Relaxed surfaces of TaTe4 (P4/ncc)

Miller indices refer to the conventional cell with roughly a = 9.3 Å, c = 20.9 Å. A slab's termination, or an adsorbate's site, needn't be the most stable one. Unless it was free, the lattice is the bulk crystal's, which may come from another functional.

A (101) slab (24 Ta and 96 Te atoms), relaxed in r2SCAN+rVV10 with the first 76 atoms held:
120
Lattice="9.2719 0 0 0 22.6461 0 0 0 34.4989" pbc="T T F"
Te 1.532 2.502 11.68
Te 9.168 6.288 11.718
Te 7.851 13.685 11.914
Ta 6.954 11.022 12.9
Te 4.965 13.237 12.911
Te 3.178 16.932 12.897
Te 4.579 1.898 13.025
Te 6.094 5.734 12.953
Te 4.693 9.36 13.015
Ta 2.318 0.236 13.14
Te 3.178 5.524 13.087
Te 6.094 16.972 13.143
Te 4.307 20.666 13.129
Te 1.421 20.219 14.126
Te 0.104 4.97 14.322
Ta 2.318 3.082 14.417
Te 7.74 8.756 14.36
Te 9.168 16.417 14.378
Te 0.057 1.255 14.459
Te 8.943 12.503 14.547
Te 7.74 20.032 14.465
Ta 6.954 14.713 14.556
Te 1.421 8.627 14.726
Te 6.057 12.056 15.544
Ta 2.318 5.97 15.714
Te 4.307 8.18 15.722
Te 3.104 0.651 15.804
Te 4.693 19.428 15.81
Te 4.532 4.265 15.891
Te 3.104 11.927 15.909
Te 4.74 15.713 15.947
Ta 6.954 17.601 15.852
Te 6.057 0.464 16.144
Te 8.943 0.016 17.14
Te 1.458 3.711 17.126
Ta 6.954 20.447 17.129
Te 7.814 15.159 17.182
Te 9.214 18.785 17.244
Te 0.057 11.323 17.255
Te 1.458 14.949 17.317
Te 7.814 3.75 17.373
Te 0.329 7.445 17.359
Ta 2.318 9.66 17.37
Te 3.215 6.998 18.355
Te 4.74 3.196 18.608
Ta 2.318 12.507 18.647
Te 4.532 14.395 18.552
Te 6.168 18.181 18.59
Te 6.168 6.811 18.694
Te 4.579 10.68 18.689
Ta 6.954 1.492 18.785
Te 4.965 21.928 18.777
Te 3.215 18.052 18.955
Te 7.851 21.481 19.773
Ta 2.318 15.395 19.943
Te 9.214 6.207 20.04
Te 1.532 10.076 20.034
Te 0.329 17.605 19.952
Ta 6.954 4.38 20.081
Te 0.104 13.69 20.121
Te 1.532 21.352 20.139
Te 9.168 2.492 20.177
Te 7.851 9.889 20.373
Te 6.094 1.938 21.412
Ta 6.954 7.226 21.359
Te 4.965 9.441 21.37
Te 3.178 13.136 21.356
Te 3.178 1.728 21.546
Te 4.693 5.563 21.474
Te 4.579 20.748 21.484
Te 6.094 13.175 21.602
Te 4.307 16.87 21.588
Ta 2.318 19.085 21.599
Te 1.421 16.423 22.585
Te 0.104 1.174 22.781
Te 7.74 4.96 22.819
Te 2.656 15.176 7.541
Te 0.162 15.086 8.646
Te 1.85 18.671 8.761
Te 7.569 7.339 8.885
Te 0.275 11.193 9.015
Te 3.207 10.747 9.508
Ta 2.163 13.249 9.497
Te 4.985 7.018 9.674
Te 4.342 18.213 9.711
Te 6.139 10.62 10.24
Te 4.571 14.387 10.236
Te 4.999 3.09 10.312
Ta 2.302 16.245 10.252
Te 3.07 21.866 10.488
Ta 6.942 5.162 10.559
Te 7.906 2.626 10.736
Te 0.482 21.514 11.1
Ta 2.325 19.179 11.509
Ta 6.919 8.195 11.601
Te 9.211 9.951 11.603
Te 0.089 17.512 11.614
Te 1.514 13.961 11.965
Te 7.758 16.147 22.534
Te 9.183 12.596 22.884
Te 0.061 20.156 22.896
Ta 2.353 21.912 22.898
Ta 6.947 10.929 22.99
Te 8.789 8.594 23.399
Te 1.366 4.836 23.763
Ta 2.33 2.3 23.94
Te 6.202 8.242 24.011
Te 4.273 4.372 24.187
Ta 6.97 13.863 24.247
Te 4.701 15.721 24.263
Te 3.133 19.487 24.259
Te 4.287 0.444 24.825
Te 4.93 11.895 24.788
Ta 7.109 16.859 25.002
Te 6.065 19.36 24.991
Te 8.997 18.915 25.484
Te 1.703 0.123 25.614
Te 7.422 11.436 25.738
Te 9.11 15.022 25.852
Te 6.616 14.931 26.958

A (101) slab (36 Ta and 144 Te atoms), relaxed in r2SCAN+rVV10 with the first 78 atoms held:
180
Lattice="9.2719 0 0 0 22.6461 0 0 0 42.958" pbc="T T F"
Te 4.532 4.265 15.891
Te 3.104 11.927 15.909
Te 4.74 15.713 15.947
Te 6.057 0.464 16.144
Te 8.943 0.016 17.14
Te 1.458 3.711 17.126
Ta 6.954 20.447 17.129
Te 7.814 15.159 17.182
Te 9.214 18.785 17.244
Te 0.057 11.323 17.255
Te 1.458 14.949 17.317
Te 7.814 3.75 17.373
Te 0.329 7.445 17.359
Ta 2.318 9.66 17.37
Te 3.215 6.998 18.355
Te 4.74 3.196 18.608
Ta 2.318 12.507 18.647
Te 4.532 14.395 18.552
Te 6.168 18.181 18.59
Te 6.168 6.811 18.694
Te 4.579 10.68 18.689
Ta 6.954 1.492 18.785
Te 4.965 21.928 18.777
Te 3.215 18.052 18.955
Te 7.851 21.481 19.773
Ta 2.318 15.395 19.943
Te 9.214 6.207 20.04
Te 1.532 10.076 20.034
Te 0.329 17.605 19.952
Ta 6.954 4.38 20.081
Te 0.104 13.69 20.121
Te 1.532 21.352 20.139
Te 9.168 2.492 20.177
Te 7.851 9.889 20.373
Te 6.094 1.938 21.412
Ta 6.954 7.226 21.359
Te 4.965 9.441 21.37
Te 3.178 13.136 21.356
Te 3.178 1.728 21.546
Te 4.693 5.563 21.474
Te 4.579 20.748 21.484
Te 6.094 13.175 21.602
Te 4.307 16.87 21.588
Ta 2.318 19.085 21.599
Te 1.421 16.423 22.585
Te 0.104 1.174 22.781
Te 7.74 4.96 22.819
Te 9.168 12.621 22.837
Te 7.74 16.236 22.924
Te 0.057 20.105 22.918
Ta 2.318 21.932 22.877
Te 8.943 8.707 23.006
Ta 6.954 10.917 23.015
Te 1.421 4.831 23.185
Te 6.057 8.26 24.003
Ta 2.318 2.174 24.173
Te 4.307 4.383 24.181
Ta 6.954 13.805 24.311
Te 4.693 15.632 24.27
Te 3.104 19.501 24.264
Te 4.532 0.469 24.35
Te 3.104 8.131 24.368
Te 4.74 11.917 24.406
Te 6.057 19.314 24.603
Te 7.814 11.363 25.641
Ta 6.954 16.651 25.588
Te 8.943 18.866 25.599
Te 1.458 22.561 25.586
Te 0.057 7.527 25.714
Te 9.214 14.988 25.703
Te 0.329 3.649 25.818
Ta 2.318 5.864 25.829
Te 1.458 11.153 25.776
Te 7.814 22.6 25.832
Te 3.215 3.202 26.814
Te 4.532 10.599 27.011
Te 6.168 14.385 27.049
Te 4.74 22.046 27.067
Te 2.635 15.176 7.601
Te 0.142 15.077 8.72
Te 1.822 18.644 8.819
Te 7.508 7.18 8.956
Te 0.264 11.173 9.024
Te 3.183 10.74 9.479
Ta 2.144 13.244 9.549
Te 4.927 6.968 9.793
Te 4.322 18.205 9.762
Te 6.137 10.582 10.218
Te 4.569 14.383 10.246
Ta 2.295 16.231 10.32
Te 4.875 3.112 10.415
Te 2.997 21.863 10.467
Ta 6.826 5.145 10.801
Te 7.814 2.619 10.897
Te 0.433 21.466 11.159
Ta 6.906 8.172 11.628
Te 9.205 9.927 11.605
Te 0.069 17.512 11.642
Ta 2.314 19.178 11.558
Te 1.444 2.521 11.696
Te 9.165 6.215 11.722
Te 7.821 13.659 11.96
Te 1.522 13.937 12.023
Te 4.641 9.371 12.918
Ta 6.937 10.988 12.883
Te 4.991 13.232 12.924
Te 4.534 1.877 13.022
Te 3.176 16.94 12.992
Ta 2.261 0.218 13.114
Te 3.149 5.532 13.106
Te 6.065 16.975 13.125
Te 4.334 20.672 13.076
Te 6.036 5.854 13.23
Te 1.476 20.216 14.207
Te 7.766 8.759 14.337
Te 0.024 1.261 14.429
Ta 2.293 3.096 14.419
Te 0.113 4.988 14.353
Te 9.143 16.426 14.364
Te 7.817 20.047 14.455
Te 8.916 12.477 14.591
Ta 6.95 14.724 14.561
Te 1.477 8.624 14.74
Te 6.054 12.044 15.537
Ta 2.324 5.973 15.726
Te 4.317 8.213 15.664
Te 3.101 0.662 15.762
Ta 6.962 17.603 15.838
Te 4.729 19.432 15.783
Ta 2.31 8.709 27.121
Te 6.171 3.004 27.196
Te 4.542 6.879 27.175
Ta 6.948 20.339 27.232
Te 4.955 18.098 27.294
Te 3.218 14.268 27.421
Te 7.795 17.688 28.218
Ta 2.321 11.588 28.397
Te 0.356 13.834 28.367
Ta 6.979 0.57 28.539
Te 9.248 2.405 28.53
Te 1.455 6.265 28.503
Te 0.129 9.886 28.594
Te 1.506 17.553 28.621
Te 9.159 21.324 28.605
Te 7.796 6.095 28.751
Te 3.236 20.457 29.728
Ta 7.011 3.447 29.844
Te 3.207 9.337 29.833
Te 4.738 1.788 29.936
Te 4.938 5.64 29.882
Te 6.123 20.78 29.852
Te 6.096 9.371 29.966
Te 4.281 13.08 30.034
Te 4.631 16.941 30.04
Ta 2.335 15.324 30.075
Te 7.749 12.375 30.935
Te 1.451 12.652 30.998
Te 0.107 20.096 31.236
Te 7.828 1.144 31.262
Te 9.203 8.8 31.316
Ta 2.366 18.14 31.33
Ta 6.958 7.134 31.4
Te 0.067 16.385 31.353
Te 8.839 4.846 31.799
Te 1.458 1.046 32.061
Ta 2.446 21.166 32.157
Te 4.397 0.554 32.543
Te 6.275 4.449 32.492
Ta 6.977 10.081 32.638
Te 4.703 11.928 32.712
Te 3.135 15.73 32.74
Te 4.95 8.107 33.196
Te 4.345 19.343 33.165
Ta 7.128 13.068 33.409
Te 6.089 15.572 33.479
Te 9.008 15.139 33.934
Te 1.764 19.132 34.002
Te 7.45 7.668 34.139
Te 9.13 11.234 34.239
Te 6.637 11.136 35.357

A (101) slab (24 Ta and 96 Te atoms), relaxed in r2SCAN+rVV10 with the first 70 atoms held:
120
Lattice="9.2719 0 0 0 22.6461 0 0 0 33.1578" pbc="T T F"
Te 0.057 1.255 11.674
Te 7.74 20.032 11.68
Te 8.943 12.503 11.762
Ta 6.954 14.713 11.77
Te 1.421 8.627 11.94
Te 6.057 12.056 12.758
Ta 2.318 5.97 12.928
Te 4.307 8.18 12.937
Te 3.104 0.651 13.019
Te 4.693 19.428 13.025
Te 4.532 4.265 13.106
Te 3.104 11.927 13.124
Ta 6.954 17.601 13.067
Te 4.74 15.713 13.162
Te 6.057 0.464 13.358
Te 1.458 3.711 14.341
Ta 6.954 20.447 14.344
Te 8.943 0.016 14.355
Te 7.814 15.159 14.397
Te 0.057 11.323 14.469
Te 1.458 14.949 14.531
Te 9.214 18.785 14.459
Te 7.814 3.75 14.587
Te 0.329 7.445 14.573
Ta 2.318 9.66 14.584
Te 3.215 6.998 15.57
Te 4.74 3.196 15.822
Te 4.532 14.395 15.766
Te 6.168 18.181 15.804
Te 6.168 6.811 15.909
Te 4.579 10.68 15.903
Ta 2.318 12.507 15.862
Ta 6.954 1.492 16
Te 4.965 21.928 15.991
Te 3.215 18.052 16.17
Te 7.851 21.481 16.988
Te 1.532 10.076 17.249
Ta 2.318 15.395 17.158
Te 0.329 17.605 17.166
Ta 6.954 4.38 17.296
Te 9.214 6.207 17.255
Te 0.104 13.69 17.336
Te 9.168 2.492 17.391
Te 1.532 21.352 17.353
Te 7.851 9.889 17.588
Te 6.094 1.938 18.627
Ta 6.954 7.226 18.573
Te 4.965 9.441 18.584
Te 3.178 13.136 18.571
Te 4.693 5.563 18.689
Te 4.579 20.748 18.699
Te 3.178 1.728 18.761
Te 6.094 13.175 18.817
Te 4.307 16.87 18.803
Ta 2.318 19.085 18.814
Te 1.421 16.423 19.799
Te 0.104 1.174 19.996
Te 7.74 4.96 20.034
Te 9.168 12.621 20.052
Te 7.74 16.236 20.139
Te 0.057 20.105 20.133
Ta 2.318 21.932 20.091
Te 8.943 8.707 20.221
Ta 6.954 10.917 20.229
Te 1.421 4.831 20.4
Te 6.057 8.26 21.217
Ta 2.318 2.174 21.387
Te 4.307 4.383 21.396
Te 4.693 15.632 21.484
Te 3.104 19.501 21.478
Te 6.767 10.159 7.471
Te 2.675 21.62 7.628
Te 9.199 9.972 8.694
Te 0.149 21.515 8.663
Te 1.782 2.448 8.89
Te 0.276 17.582 8.943
Te 9.082 6.101 8.976
Te 7.73 13.677 9.105
Ta 7.14 8.179 9.427
Te 6.16 5.642 9.49
Te 3.144 17.087 9.529
Ta 2.146 19.611 9.466
Te 5.155 13.271 9.696
Te 4.296 1.932 9.79
Te 4.713 9.283 10.202
Ta 6.985 10.976 10.234
Ta 2.25 0.038 10.345
Te 3.239 5.51 10.339
Te 6.054 16.982 10.377
Te 4.483 20.715 10.409
Ta 2.343 3.025 11.619
Te 0.108 4.914 11.564
Te 9.165 16.407 11.614
Te 1.372 20.316 11.886
Te 7.741 8.816 11.977
Te 3.105 8.071 21.181
Te 6.008 19.216 21.271
Te 4.53 0.48 21.544
Ta 6.979 13.862 21.539
Te 4.744 11.973 21.594
Te 9.119 18.817 22.749
Te 7.875 11.377 22.819
Ta 6.886 16.848 22.812
Te 1.418 22.551 22.781
Ta 2.349 5.911 22.923
Te 0.077 7.604 22.956
Te 8.932 14.955 23.367
Te 0.519 3.615 23.462
Te 7.78 22.445 23.628
Ta 2.505 8.707 23.731
Te 1.524 11.245 23.668
Ta 6.782 19.921 23.692
Te 3.094 3.21 24.053
Te 4.446 10.786 24.182
Te 4.912 21.951 24.214
Te 6.418 14.438 24.268
Te 4.563 6.914 24.464
Te 4.785 18.018 24.494
Te 7.31 17.913 25.529
Te 2.131 6.727 25.687

A (101) slab (36 Ta and 144 Te atoms), relaxed in r2SCAN+rVV10 with the first 70 atoms held:
180
Lattice="9.2719 0 0 0 22.6461 0 0 0 41.6169" pbc="T T F"
Te 6.168 6.811 15.909
Te 4.579 10.68 15.903
Ta 6.954 1.492 16
Te 4.965 21.928 15.991
Te 3.215 18.052 16.17
Te 7.851 21.481 16.988
Te 1.532 10.076 17.249
Ta 2.318 15.395 17.158
Te 0.329 17.605 17.166
Ta 6.954 4.38 17.296
Te 9.214 6.207 17.255
Te 0.104 13.69 17.336
Te 9.168 2.492 17.391
Te 1.532 21.352 17.353
Te 7.851 9.889 17.588
Te 6.094 1.938 18.627
Ta 6.954 7.226 18.573
Te 4.965 9.441 18.584
Te 3.178 13.136 18.571
Te 4.693 5.563 18.689
Te 4.579 20.748 18.699
Te 3.178 1.728 18.761
Te 6.094 13.175 18.817
Te 4.307 16.87 18.803
Ta 2.318 19.085 18.814
Te 1.421 16.423 19.799
Te 0.104 1.174 19.996
Te 7.74 4.96 20.034
Te 9.168 12.621 20.052
Te 7.74 16.236 20.139
Te 0.057 20.105 20.133
Ta 2.318 21.932 20.091
Te 8.943 8.707 20.221
Ta 6.954 10.917 20.229
Te 1.421 4.831 20.4
Te 6.057 8.26 21.217
Ta 2.318 2.174 21.387
Te 4.307 4.383 21.396
Ta 6.954 13.805 21.526
Te 4.693 15.632 21.484
Te 3.104 19.501 21.478
Te 4.532 0.469 21.565
Te 3.104 8.131 21.583
Te 4.74 11.917 21.621
Te 6.057 19.314 21.818
Ta 6.954 16.651 22.803
Te 8.943 18.866 22.814
Te 1.458 22.561 22.8
Te 0.057 7.527 22.928
Te 7.814 11.363 22.856
Te 9.214 14.988 22.918
Te 0.329 3.649 23.032
Ta 2.318 5.864 23.044
Te 1.458 11.153 22.99
Te 7.814 22.6 23.046
Te 3.215 3.202 24.029
Te 4.532 10.599 24.225
Ta 2.318 8.711 24.321
Te 6.168 14.385 24.264
Te 4.74 22.046 24.281
Te 6.168 3.015 24.368
Te 4.579 6.884 24.362
Te 4.965 18.132 24.45
Ta 6.954 20.342 24.459
Te 3.215 14.256 24.629
Te 7.851 17.685 25.447
Ta 2.318 11.599 25.617
Te 0.329 13.808 25.626
Te 9.214 2.411 25.714
Te 1.532 6.28 25.708
Te 6.782 10.18 7.525
Te 2.621 21.576 7.592
Te 9.213 9.984 8.75
Te 0.112 21.479 8.667
Te 1.717 2.421 8.835
Te 0.251 17.559 8.947
Te 9.07 6.108 8.974
Te 7.721 13.657 9.094
Te 6.16 5.667 9.433
Ta 7.148 8.198 9.468
Te 3.114 17.076 9.5
Ta 2.121 19.598 9.469
Te 4.25 1.925 9.683
Te 5.158 13.232 9.739
Te 4.709 9.306 10.215
Ta 2.236 0.018 10.3
Te 3.206 5.521 10.283
Ta 6.999 10.989 10.3
Te 6.038 16.978 10.353
Te 4.467 20.703 10.375
Ta 2.328 3.02 11.545
Te 0.061 1.223 11.649
Te 0.092 4.902 11.556
Te 9.141 16.381 11.613
Ta 6.927 14.668 11.728
Te 7.767 20.033 11.729
Te 9.003 12.507 11.779
Te 1.384 20.309 11.908
Te 1.399 8.618 11.975
Te 7.716 8.804 12.03
Te 4.559 4.283 12.903
Ta 2.312 5.96 12.9
Te 4.268 8.173 12.919
Te 6.091 12.074 12.883
Te 3.129 0.664 12.952
Te 4.692 15.736 13.007
Ta 6.94 17.586 13.05
Te 4.715 19.451 13.037
Te 3.174 11.928 13.105
Te 6.06 0.467 13.338
Te 1.471 3.694 14.283
Te 8.93 0.005 14.391
Te 7.798 15.15 14.367
Ta 6.94 20.445 14.354
Te 0.094 11.334 14.466
Te 1.464 14.945 14.536
Te 9.167 18.747 14.504
Te 7.793 3.746 14.6
Te 0.343 7.422 14.618
Ta 2.332 9.661 14.585
Te 3.218 6.982 15.549
Te 4.766 3.23 15.721
Te 4.514 14.435 15.686
Te 6.145 18.159 15.781
Ta 2.336 12.511 15.856
Ta 6.972 0.579 25.761
Te 1.509 17.578 25.836
Te 0.13 9.861 25.896
Te 9.15 21.302 25.931
Te 7.854 6.108 26.068
Ta 6.968 3.429 27.032
Te 4.979 5.668 26.999
Te 3.157 9.345 27.017
Te 4.531 16.989 27.113
Te 6.1 20.792 27.081
Te 4.729 1.756 27.151
Te 4.295 13.085 27.226
Te 6.107 9.396 27.334
Ta 2.304 15.292 27.263
Te 3.162 20.587 27.25
Te 1.424 12.623 28.279
Te 7.809 1.163 28.512
Te 0.079 16.286 28.58
Ta 2.304 18.151 28.567
Te 0.056 20 28.61
Te 1.455 1.017 28.734
Te 8.904 4.918 28.698
Ta 6.948 7.13 28.717
Te 9.195 8.807 28.714
Te 7.765 12.426 28.665
Te 3.08 4.286 29.587
Te 6.035 4.472 29.642
Te 6.02 15.427 29.709
Te 4.367 0.583 29.838
Te 3.131 15.704 29.888
Ta 2.291 21.068 29.889
Te 4.697 11.867 29.968
Te 4.505 19.356 30.004
Te 4.728 8.189 30.061
Ta 6.964 10.07 30.072
Te 9.103 15.034 31.242
Ta 2.363 2.101 31.317
Te 7.842 7.569 31.334
Ta 6.872 13.073 31.316
Te 1.402 18.759 31.264
Te 0.073 3.785 31.402
Te 8.886 11.166 31.934
Te 0.522 22.504 31.878
Ta 2.512 4.892 32.149
Ta 6.757 16.139 32.148
Te 7.75 18.661 32.117
Te 1.524 7.423 32.184
Te 3.085 22.079 32.523
Te 4.434 6.982 32.643
Te 4.887 18.177 32.67
Te 6.352 10.67 32.782
Te 4.577 3.106 32.867
Te 4.748 14.258 32.95
Te 7.257 14.161 34.025
Te 2.146 2.911 34.092

A (110) slab (24 Ta and 96 Te atoms), relaxed in RPBE:
120
Lattice="13.4447 0 0 0 21.1707 0 0 0 26.0054" pbc="T T F"
Te 0.553 0.058 7.403
Te 12.63 3.52 7.447
Te 7.537 7.065 7.447
Te 6.169 10.528 7.403
Te 12.891 10.643 7.403
Te 0.815 14.105 7.447
Te 5.907 17.651 7.447
Te 7.276 21.113 7.403
Te 5.894 3.505 7.858
Te 0.829 7.08 7.858
Te 7.551 14.091 7.858
Te 12.616 17.665 7.858
Te 1.888 3.473 8.356
Te 4.834 7.112 8.356
Te 11.556 14.058 8.356
Te 8.611 17.697 8.356
Te 11.277 0.056 8.615
Te 8.89 10.529 8.615
Te 2.168 10.641 8.615
Te 4.555 21.115 8.615
Te 8.902 3.496 8.989
Te 11.265 7.089 8.989
Te 4.542 14.081 8.989
Te 2.18 17.675 8.989
Ta 6.764 1.42 9.739
Ta 13.395 1.778 9.68
Ta 13.363 5.005 9.746
Ta 6.804 5.58 9.746
Ta 6.772 8.807 9.68
Ta 13.403 9.166 9.739
Ta 6.68 12.005 9.739
Ta 0.05 12.364 9.68
Ta 0.081 15.591 9.746
Ta 6.641 16.165 9.746
Ta 6.673 19.392 9.68
Ta 0.042 19.751 9.739
Te 4.539 3.541 10.233
Te 2.183 7.045 10.233
Te 8.905 14.126 10.233
Te 11.262 17.63 10.233
Te 2.215 0.148 10.614
Te 4.507 10.437 10.614
Te 11.229 10.734 10.614
Te 8.938 21.022 10.614
Te 11.265 3.434 10.807
Te 8.902 7.151 10.807
Te 2.18 14.019 10.807
Te 4.542 17.737 10.807
Te 7.609 3.491 11.698
Te 12.558 7.095 11.698
Te 5.835 14.076 11.698
Te 0.887 17.68 11.698
Te 12.451 0.044 11.909
Te 0.983 3.479 11.86
Te 5.739 7.106 11.86
Te 7.716 10.541 11.909
Te 0.993 10.63 11.909
Te 12.461 14.064 11.86
Te 7.706 17.692 11.86
Te 5.729 21.126 11.909
Te 7.716 0.044 14.097
Te 5.739 3.479 14.145
Te 0.983 7.106 14.145
Te 12.451 10.541 14.097
Te 5.729 10.63 14.097
Te 7.706 14.064 14.145
Te 12.461 17.692 14.145
Te 0.993 21.126 14.097
Te 12.558 3.491 14.308
Te 7.609 7.095 14.308
Te 0.887 14.076 14.308
Te 5.835 17.68 14.308
Te 8.902 3.434 15.198
Te 11.265 7.151 15.198
Te 4.542 14.019 15.198
Te 2.18 17.737 15.198
Te 4.507 0.148 15.392
Te 2.215 10.437 15.392
Te 8.938 10.734 15.392
Te 11.229 21.022 15.392
Te 2.183 3.541 15.773
Te 4.539 7.045 15.773
Te 11.262 14.126 15.773
Te 8.905 17.63 15.773
Ta 13.403 1.42 16.267
Ta 6.772 1.778 16.326
Ta 6.804 5.005 16.259
Ta 13.363 5.58 16.259
Ta 13.395 8.807 16.326
Ta 6.764 9.166 16.267
Ta 0.042 12.005 16.267
Ta 6.673 12.364 16.326
Ta 6.641 15.591 16.259
Ta 0.081 16.165 16.259
Ta 0.05 19.392 16.326
Ta 6.68 19.751 16.267
Te 11.265 3.496 17.016
Te 8.902 7.089 17.016
Te 2.18 14.081 17.016
Te 4.542 17.675 17.016
Te 8.89 0.056 17.391
Te 11.277 10.529 17.391
Te 4.555 10.641 17.391
Te 2.168 21.115 17.391
Te 4.834 3.473 17.649
Te 1.888 7.112 17.649
Te 8.611 14.058 17.649
Te 11.556 17.697 17.649
Te 0.829 3.505 18.147
Te 5.894 7.08 18.147
Te 12.616 14.091 18.147
Te 7.551 17.665 18.147
Te 6.169 0.058 18.603
Te 7.537 3.52 18.558
Te 12.63 7.065 18.558
Te 0.553 10.528 18.603
Te 7.276 10.643 18.603
Te 5.907 14.105 18.558
Te 0.815 17.651 18.558
Te 12.891 21.113 18.603

A (110) slab with H added as an adsorbate (1 H, 24 Ta and 96 Te atoms), relaxed in RPBE with the first 72 atoms held:
121
Lattice="13.4447 0 0 0 21.1707 0 0 0 26.0054" pbc="T T F"
Te 0.553 0.058 6.153
Te 12.63 3.52 6.197
Te 7.537 7.065 6.197
Te 6.169 10.528 6.153
Te 12.891 10.643 6.153
Te 0.815 14.105 6.197
Te 5.907 17.651 6.197
Te 7.276 21.113 6.153
Te 5.894 3.505 6.608
Te 0.829 7.08 6.608
Te 7.551 14.091 6.608
Te 12.616 17.665 6.608
Te 1.888 3.473 7.106
Te 4.834 7.112 7.106
Te 11.556 14.058 7.106
Te 8.611 17.697 7.106
Te 11.277 0.056 7.365
Te 8.89 10.529 7.365
Te 2.168 10.641 7.365
Te 4.555 21.115 7.365
Te 8.902 3.496 7.739
Te 11.265 7.089 7.739
Te 4.542 14.081 7.739
Te 2.18 17.675 7.739
Ta 13.395 1.778 8.43
Ta 6.772 8.807 8.43
Ta 0.05 12.364 8.43
Ta 6.673 19.392 8.43
Ta 6.764 1.42 8.489
Ta 13.363 5.005 8.496
Ta 6.804 5.58 8.496
Ta 13.403 9.166 8.489
Ta 6.68 12.005 8.489
Ta 0.081 15.591 8.496
Ta 6.641 16.165 8.496
Ta 0.042 19.751 8.489
Te 4.539 3.541 8.983
Te 2.183 7.045 8.983
Te 8.905 14.126 8.983
Te 11.262 17.63 8.983
Te 2.215 0.148 9.364
Te 4.507 10.437 9.364
Te 11.229 10.734 9.364
Te 8.938 21.022 9.364
Te 11.265 3.434 9.557
Te 8.902 7.151 9.557
Te 2.18 14.019 9.557
Te 4.542 17.737 9.557
Te 7.609 3.491 10.448
Te 12.558 7.095 10.448
Te 5.835 14.076 10.448
Te 0.887 17.68 10.448
Te 0.983 3.479 10.61
Te 5.739 7.106 10.61
Te 12.461 14.064 10.61
Te 7.706 17.692 10.61
Te 12.451 0.044 10.659
Te 7.716 10.541 10.659
Te 0.993 10.63 10.659
Te 5.729 21.126 10.659
Te 7.716 0.044 12.847
Te 12.451 10.541 12.847
Te 5.729 10.63 12.847
Te 0.993 21.126 12.847
Te 5.739 3.479 12.895
Te 0.983 7.106 12.895
Te 7.706 14.064 12.895
Te 12.461 17.692 12.895
Te 12.558 3.491 13.058
Te 7.609 7.095 13.058
Te 0.887 14.076 13.058
Te 5.835 17.68 13.058
Te 4.54 14.025 13.942
Te 8.895 3.44 13.954
Te 11.269 7.161 13.968
Te 2.175 17.73 13.951
Te 4.503 0.149 14.139
Te 2.209 10.445 14.075
Te 11.226 21.021 14.143
Te 8.93 10.72 14.215
Te 2.184 3.537 14.513
Te 4.532 7.021 14.51
Te 11.245 14.12 14.517
Te 8.902 17.626 14.523
Ta 13.401 1.419 15.017
Ta 6.794 5.006 15.014
Ta 13.365 5.579 15.011
Ta 6.73 9.152 15.011
Ta 0.044 12.025 15.016
Ta 6.622 15.587 15.012
Ta 0.076 16.164 15.011
Ta 6.676 19.75 15.017
Ta 6.768 1.779 15.079
Ta 13.418 8.806 15.087
Ta 6.656 12.351 15.081
Ta 0.047 19.392 15.077
Te 11.264 3.497 15.771
Te 8.88 7.079 15.779
Te 2.173 14.078 15.776
Te 4.534 17.674 15.774
Te 4.446 10.634 15.988
Te 8.884 0.054 16.144
Te 2.165 21.115 16.142
Te 11.353 10.526 16.204
Te 4.829 3.469 16.404
Te 1.903 7.102 16.393
Te 8.589 14.074 16.398
Te 11.553 17.698 16.401
Te 0.837 3.502 16.892
Te 5.86 7.096 16.904
Te 12.604 14.096 16.894
Te 7.544 17.665 16.897
Te 7.53 3.521 17.316
Te 12.654 7.064 17.324
Te 0.622 10.543 17.349
Te 7.56 10.605 17.325
Te 5.882 14.078 17.314
Te 0.811 17.649 17.313
Te 6.162 0.054 17.355
Te 12.888 21.114 17.356
H 6.205 10.503 18.366
